Relaxed crystal structures

RbAgO2 (Pmmm), relaxed in r2SCAN+rVV10:
{"group": "Pmmm", "cell": {"a": 3.038, "b": 3.689, "c": 5.986}, "sites": [["Ag", "1a", 0, 0, 0], ["Rb", "1g", 0, 0.5, 0.5], ["O", "2s", 0.5, 0, 0.2205]]}

RbAg (Pm-3m), relaxed in r2SCAN+rVV10:
{"group": "Pm-3m", "cell": {"a": 4.167}, "sites": [["Rb", "1a", 0, 0, 0], ["Ag", "1b", 0.5, 0.5, 0.5]]}

Rb3As (Fm-3m), relaxed in r2SCAN+rVV10:
{"group": "Fm-3m", "cell": {"a": 8.362}, "sites": [["As", "4a", 0, 0, 0], ["Rb", "4b", 0.5, 0.5, 0.5], ["Rb", "8c", 0.25, 0.25, 0.25]]}

RbCuO2 (Pmmm), relaxed in r2SCAN+rVV10:
{"group": "Pmmm", "cell": {"a": 2.831, "b": 3.757, "c": 5.748}, "sites": [["Cu", "1a", 0, 0, 0], ["Rb", "1g", 0, 0.5, 0.5], ["O", "2s", 0.5, 0, 0.2064]]}

CsRb2P (P63mc), relaxed in r2SCAN+rVV10:
{"group": "P6_3mc", "cell": {"a": 5.934, "c": 10.75}, "sites": [["P", "2b", "1/3", "2/3", 0.25], ["Rb", "2a", 0, 0, 0.2471], ["Cs", "2b", "1/3", "2/3", 0.5843], ["Rb", "2b", "1/3", "2/3", 0.9209]]}

CsRb2P (P63/mmc), relaxed in r2SCAN+rVV10:
{"group": "P6_3/mmc", "cell": {"a": 6.108, "c": 10.291}, "sites": [["Cs", "2b", 0, 0, 0.25], ["Rb", "4f", "1/3", "2/3", 0.5802], ["P", "2c", "1/3", "2/3", 0.25]]}

CsRb2As (P63mc), relaxed in r2SCAN+rVV10:
{"group": "P6_3mc", "cell": {"a": 6.05, "c": 10.938}, "sites": [["As", "2b", "1/3", "2/3", 0.25], ["Rb", "2a", 0, 0, 0.2458], ["Cs", "2b", "1/3", "2/3", 0.5845], ["Rb", "2b", "1/3", "2/3", 0.9201]]}

CsRb2As (P-3m1), relaxed in r2SCAN+rVV10:
{"group": "P-3m1", "cell": {"a": 6.041, "c": 10.948}, "sites": [["As", "2d", "1/3", "2/3", 0.2429], ["Rb", "2c", 0, 0, 0.2403], ["Cs", "2d", "1/3", "2/3", 0.5856], ["Rb", "2d", "1/3", "2/3", 0.9211]]}
